Computed properties of LiCo4PBi2 (P4/mmm)

This crystal was built from LiCu4PAs2 (P4/mmm; itself a randomly generated crystal) by replacing As by Bi, then replacing Cu by Co.

The geometry is from PBEsol (VASP, 520 eV cutoff) under symmetry constraints. Values from the machine-learned potential PET-OMat-S follow a separate relaxation.

Computing times, on virtual CPUs of a shared server
Method | k-points | One run
PBEsol (VASP) | 10×10×3 | 7.6 min on 4 CPUs
PET-OMat-S | n/a | under 1 s on 1 CPU
One run is the wall time to compute the 8-atom cell from scratch, at fixed geometry with those k-points, plus any analysis of its bands, orbitals and charges, which differs between methods.

A machine-learned potential finds that this structure, once disturbed, distorts and gains at least 44 meV per atom. The density of states is a broadened average over interpolated bands, and can be 20% or more from the value at the Fermi level itself. In a related crystal, the density of states at E_F still moved on a denser k-mesh. The formation energy's elemental references include orthorhombic P. The spins were started parallel, and another order may lie lower.

Property | Method and value
Formation energy (eV/atom) | PBEsol gives −0.097, PET-OMat-S gives −0.062
Spin moment per atom (μB) | PBEsol gives 0.05
Volume per atom (Å³) | PBEsol gives 18.92, PET-OMat-S gives 19.71
Density of states at E_F (states/eV per atom) | PBEsol gives 1.11

It has no band gap in PBEsol, and the states at the Fermi level are mainly Co d.

At 0 K, PET-OMat-S finds it unstable, with imaginary vibration at the zone centre (down to 85i cm⁻¹).

The crystal is tetragonal (P4/mmm). Its primitive cell in POSCAR format:
LiCo4PBi2
1.0
3.5831 0 0
0 3.5831 0
0 0 11.7871
Li P Co Bi
1 1 4 2
Direct
0.5 0.5 0.5
0 0 0
0 0.5 0.1073
0.5 0 0.1073
0 0.5 0.8927
0.5 0 0.8927
0.5 0.5 0.2663
0.5 0.5 0.7337